Relaxed structures: P-3m1 Ba5Nb4O15(0001) on P-3m1 SnS2(0001)

3 cells of Ba5Nb4O15(0001) on 7 of SnS2(0001), with [10-10] along [5-4-10]; the film is strained by −3.3% and −3.3% in the plane and +3.0% along its normal. The learned potential PET-MAD placed the film on the substrate, for up to three pairs of terminations. DFT then relaxed up to 6 Å on each side of the interface, with the rest of the substrate held and the rest of the film rigid, and the same atoms of each slab alone.

The interface (30 Ba, 24 Nb, 90 O, 56 S and 28 Sn atoms), relaxed in r2SCAN+rVV10:
228
Lattice="-1.832 9.5192 0 -7.3279 -6.3461 0 0 0 60.48" pbc="T T F"
S -7.326 -2.113 7.122
S -3.662 -2.113 7.122
S -5.494 1.06 7.122
S -1.83 1.06 7.122
S -7.326 4.234 7.122
S -3.662 4.234 7.122
S -1.83 7.407 7.122
Sn -7.326 -6.343 8.587
Sn -5.494 -3.17 8.587
Sn -7.326 0.003 8.587
Sn -3.662 0.003 8.587
Sn -5.494 3.176 8.587
Sn -1.83 3.176 8.587
Sn -3.662 6.349 8.587
S -7.328 -4.228 10.05
S -5.496 -1.055 10.05
S -1.832 -1.055 10.05
S -7.328 2.118 10.05
S -3.664 2.118 10.05
S -5.496 5.292 10.05
S -1.832 5.292 10.05
S -7.328 -2.115 13.047
S -3.664 -2.115 13.047
S -5.496 1.058 13.047
S -1.832 1.058 13.047
S -7.328 4.231 13.047
S -3.664 4.231 13.047
S -1.832 7.404 13.047
Sn -5.496 -3.173 14.511
Sn -7.328 0 14.511
Sn -3.664 0 14.511
Sn 0 0 14.511
Sn -5.496 3.173 14.511
Sn -1.832 3.173 14.511
Sn -3.664 6.346 14.511
S -7.328 -4.231 15.974
S -5.496 -1.058 15.974
S -1.832 -1.058 15.974
S -7.328 2.115 15.974
S -3.664 2.115 15.974
S -5.496 5.289 15.974
S -1.832 5.289 15.974
S -7.328 -2.115 18.975
S -3.664 -2.115 18.975
S -5.496 1.058 18.975
S -1.832 1.058 18.975
S -7.328 4.231 18.975
S -3.664 4.231 18.975
S -1.832 7.404 18.975
Sn -5.496 -3.173 20.439
Sn -7.328 0 20.439
Sn -3.664 0 20.439
Sn 0 0 20.439
Sn -5.496 3.173 20.439
Sn -1.832 3.173 20.439
Sn -3.664 6.346 20.439
S -7.328 -4.231 21.902
S -5.496 -1.058 21.902
S -1.832 -1.058 21.902
S -7.328 2.115 21.902
S -3.664 2.115 21.902
S -5.496 5.289 21.902
S -1.832 5.289 21.902
S -3.655 -2.126 24.941
S -5.475 1.07 24.939
S -1.796 1.051 24.939
S -7.298 -2.124 24.96
S -7.307 4.233 24.961
S -3.652 4.225 24.959
S -1.807 7.415 24.961
Sn -5.474 -3.179 26.443
Sn -7.284 0.007 26.4
Sn -3.641 0.001 26.39
Sn -9.13 3.18 26.438
Sn -5.481 3.176 26.434
Sn -1.812 3.151 26.4
Sn -3.657 6.36 26.396
S -1.81 5.291 27.825
S -7.307 -4.231 27.907
S -1.82 -1.058 27.883
S -5.466 -1.044 27.888
S -7.301 2.117 27.903
S -3.634 2.107 27.884
S -5.472 5.292 27.901
Ba -3.56 0.025 30.905
Ba -7.226 4.257 30.911
Ba -1.724 5.316 31.083
O -7.284 -3.083 31.341
O -4.51 -2.712 31.3
O -6.198 -0.476 31.348
O -0.713 0.569 31.308
O -8.166 1.526 31.344
O -5.455 2.222 31.304
O -2.676 2.561 31.344
O -4.385 4.807 31.341
O -3.636 7.513 31.346
Nb -6.598 1.1 32.185
Nb -1.112 2.123 32.184
Nb -4.8 6.377 32.181
Ba -6.003 -2.087 33.467
Ba -4.167 3.201 33.467
Ba -2.338 8.485 33.469
O -6.906 -4.723 33.705
O -3.283 -1.558 33.705
O -7.828 0.005 33.704
O -5.07 0.582 33.707
O -2.323 1.06 33.708
O -6.931 2.676 33.705
O -1.443 3.737 33.699
O -5.998 5.302 33.704
O -3.236 5.86 33.701
Nb -3.559 0.027 34.758
Nb -7.223 4.258 34.759
Nb -1.727 5.315 34.766
O -5.697 -3.677 36.024
O -7.528 -1.561 36.022
O -4.78 -1.033 36.019
O -2.032 -0.503 36.022
Ba -6.612 1.084 36.022
O -3.865 1.612 36.024
Ba -1.116 2.142 36.022
O -8.444 3.198 36.019
O -5.696 3.727 36.022
O -2.948 4.256 36.019
Ba -4.78 6.372 36.022
O -2.033 6.9 36.024
Nb -6.002 -2.089 37.287
Nb -4.17 3.2 37.287
Nb -2.338 8.488 37.287
O -7.224 -3.143 38.336
O -4.477 -2.621 38.335
O -6.303 -0.502 38.335
O -0.807 0.556 38.335
O -8.141 1.61 38.335
O -5.392 2.145 38.336
O -2.645 2.668 38.335
O -4.471 4.787 38.335
O -3.56 7.434 38.336
Ba -3.56 0.027 38.544
Ba -7.223 4.258 38.544
Ba -1.728 5.316 38.544
Nb -6.613 1.085 39.834
Nb -1.117 2.143 39.834
Nb -4.781 6.373 39.834
O -6.905 -4.694 40.704
O -3.295 -1.567 40.704
O -7.807 -0.005 40.704
O -5.073 0.594 40.704
O -2.311 1.053 40.704
O -6.959 2.663 40.704
O -1.463 3.721 40.704
O -5.975 5.284 40.704
O -3.241 5.882 40.704
Ba -6.003 -2.088 41.25
Ba -4.171 3.2 41.25
Ba -2.339 8.489 41.25
Ba -3.56 0.027 42.899
Ba -7.224 4.258 42.899
Ba -1.728 5.316 42.899
O -7.244 -3.119 43.447
O -4.487 -2.649 43.446
O -6.273 -0.496 43.446
O -0.777 0.562 43.446
O -8.15 1.581 43.446
O -5.412 2.169 43.447
O -2.655 2.639 43.446
O -4.441 4.793 43.446
O -3.58 7.458 43.447
Nb -6.612 1.084 44.316
Nb -1.116 2.142 44.316
Nb -4.78 6.373 44.316
Ba -6.002 -2.089 45.606
Ba -4.17 3.199 45.606
Ba -2.338 8.488 45.606
O -6.915 -4.728 45.815
O -3.26 -1.562 45.818
O -7.829 0.02 45.814
O -5.083 0.561 45.815
O -2.333 1.077 45.814
O -6.924 2.669 45.818
O -1.428 3.726 45.818
O -5.997 5.308 45.814
O -3.251 5.849 45.815
Nb -3.559 0.026 46.864
Nb -7.223 4.257 46.864
Nb -1.727 5.315 46.864
O -5.697 -3.677 48.131
O -7.528 -1.561 48.13
O -4.78 -1.033 48.127
O -2.032 -0.503 48.13
Ba -6.612 1.084 48.129
O -3.865 1.612 48.131
Ba -1.116 2.142 48.129
O -8.444 3.198 48.127
O -5.696 3.727 48.13
O -2.948 4.256 48.127
Ba -4.78 6.372 48.129
O -2.033 6.9 48.131
Nb -6.003 -2.087 49.395
Nb -4.171 3.202 49.395
Nb -2.339 8.49 49.395
O -7.241 -3.115 50.448
O -4.494 -2.649 50.447
O -6.27 -0.503 50.448
O -0.774 0.555 50.448
O -8.158 1.582 50.447
O -5.409 2.174 50.448
O -2.662 2.64 50.447
O -4.438 4.786 50.448
O -3.577 7.462 50.448
Ba -3.561 0.03 50.695
Ba -7.225 4.26 50.695
Ba -1.729 5.318 50.695
Nb -6.615 1.089 51.965
Nb -1.119 2.146 51.965
Nb -4.783 6.377 51.965
O -6.871 -4.563 52.819
O -3.428 -1.601 52.824
O -7.712 -0.103 52.816
O -5.039 0.725 52.819
O -2.216 0.955 52.816
O -7.092 2.63 52.824
O -1.596 3.688 52.824
O -5.88 5.185 52.816
O -3.208 6.014 52.819
Ba -6.005 -2.079 53.26
Ba -4.173 3.21 53.26
Ba -2.341 8.498 53.26

The strained slab of P-3m1 Ba5Nb4O15(0001) alone (30 Ba, 24 Nb and 90 O atoms), relaxed in r2SCAN+rVV10:
144
Lattice="-1.832 9.5192 0 -7.3279 -6.3461 0 0 0 35.84" pbc="T T F"
Ba -3.556 0.026 6.827
Ba -7.22 4.257 6.827
Ba -1.724 5.314 6.827
O -7.285 -3.075 7.178
O -4.502 -2.712 7.179
O -6.208 -0.483 7.18
O -0.712 0.575 7.18
O -8.166 1.519 7.179
O -5.452 2.214 7.178
O -2.67 2.577 7.179
O -4.376 4.806 7.18
O -3.621 7.502 7.178
Nb -6.609 1.084 8.032
Nb -1.112 2.142 8.032
Nb -4.776 6.372 8.033
Ba -5.998 -2.089 9.316
Ba -4.166 3.199 9.316
Ba -2.334 8.488 9.316
O -6.897 -4.717 9.549
O -3.271 -1.554 9.548
O -5.066 0.571 9.549
O -6.935 2.677 9.548
O -1.439 3.735 9.548
O -3.233 5.86 9.549
O -7.824 0.005 9.551
O -2.328 1.063 9.551
O -5.992 5.294 9.551
Nb -3.555 0.026 10.61
Nb -7.219 4.257 10.61
Nb -1.723 5.314 10.61
O -5.693 -3.678 11.871
O -7.525 -1.562 11.869
O -4.777 -1.034 11.866
O -2.029 -0.504 11.869
Ba -6.609 1.083 11.869
O -3.861 1.611 11.871
Ba -1.113 2.141 11.869
O -8.441 3.197 11.866
O -5.693 3.727 11.869
O -2.945 4.255 11.866
Ba -4.777 6.372 11.869
O -2.029 6.899 11.871
Nb -5.998 -2.089 13.134
Nb -4.166 3.199 13.134
Nb -2.334 8.488 13.134
O -7.22 -3.144 14.183
O -4.473 -2.621 14.182
O -6.299 -0.503 14.182
O -0.803 0.555 14.182
O -8.137 1.609 14.182
O -5.388 2.145 14.183
O -2.641 2.667 14.182
O -4.467 4.786 14.182
O -3.556 7.433 14.183
Ba -3.556 0.026 14.391
Ba -7.22 4.257 14.391
Ba -1.724 5.315 14.391
Nb -6.609 1.084 15.681
Nb -1.114 2.142 15.681
Nb -4.777 6.373 15.681
O -6.902 -4.695 16.551
O -3.292 -1.568 16.552
O -7.803 -0.006 16.551
O -5.07 0.593 16.551
O -2.307 1.052 16.551
O -6.955 2.663 16.552
O -1.46 3.72 16.552
O -5.971 5.283 16.551
O -3.238 5.882 16.551
Ba -5.999 -2.089 17.097
Ba -4.167 3.199 17.097
Ba -2.335 8.488 17.097
Ba -3.556 0.026 18.746
Ba -7.22 4.257 18.746
Ba -1.724 5.315 18.746
O -7.24 -3.12 19.294
O -4.483 -2.65 19.293
O -6.269 -0.497 19.293
O -0.773 0.561 19.293
O -8.147 1.581 19.293
O -5.408 2.168 19.294
O -2.651 2.638 19.293
O -4.437 4.792 19.293
O -3.576 7.457 19.294
Nb -6.609 1.084 20.163
Nb -1.113 2.141 20.163
Nb -4.777 6.372 20.163
Ba -5.998 -2.09 21.453
Ba -4.166 3.199 21.453
Ba -2.334 8.487 21.453
O -6.911 -4.729 21.662
O -3.257 -1.563 21.665
O -7.826 0.019 21.661
O -5.079 0.56 21.662
O -2.33 1.076 21.661
O -6.92 2.668 21.665
O -1.425 3.725 21.665
O -5.994 5.307 21.661
O -3.247 5.848 21.662
Nb -3.555 0.025 22.711
Nb -7.219 4.256 22.711
Nb -1.723 5.314 22.711
O -5.693 -3.678 23.978
O -7.525 -1.562 23.977
O -4.777 -1.034 23.974
O -2.029 -0.504 23.977
Ba -6.609 1.083 23.976
O -3.861 1.611 23.978
Ba -1.113 2.141 23.976
O -8.441 3.197 23.974
O -5.693 3.727 23.977
O -2.945 4.255 23.974
Ba -4.777 6.372 23.976
O -2.029 6.899 23.978
Nb -6 -2.088 25.242
Nb -4.168 3.201 25.242
Nb -2.336 8.489 25.242
O -7.238 -3.115 26.296
O -4.49 -2.649 26.294
O -6.266 -0.503 26.295
O -0.77 0.554 26.295
O -8.154 1.581 26.294
O -5.406 2.173 26.296
O -2.658 2.639 26.294
O -4.434 4.785 26.295
O -3.574 7.461 26.296
Ba -3.557 0.029 26.542
Ba -7.221 4.26 26.542
Ba -1.725 5.317 26.542
Nb -6.611 1.088 27.812
Nb -1.115 2.146 27.812
Nb -4.779 6.376 27.812
O -6.868 -4.564 28.666
O -3.425 -1.602 28.671
O -7.708 -0.104 28.663
O -5.036 0.725 28.666
O -2.212 0.954 28.663
O -7.088 2.629 28.671
O -1.593 3.687 28.671
O -5.876 5.185 28.663
O -3.204 6.013 28.666
Ba -6.001 -2.079 29.107
Ba -4.169 3.209 29.107
Ba -2.337 8.498 29.107
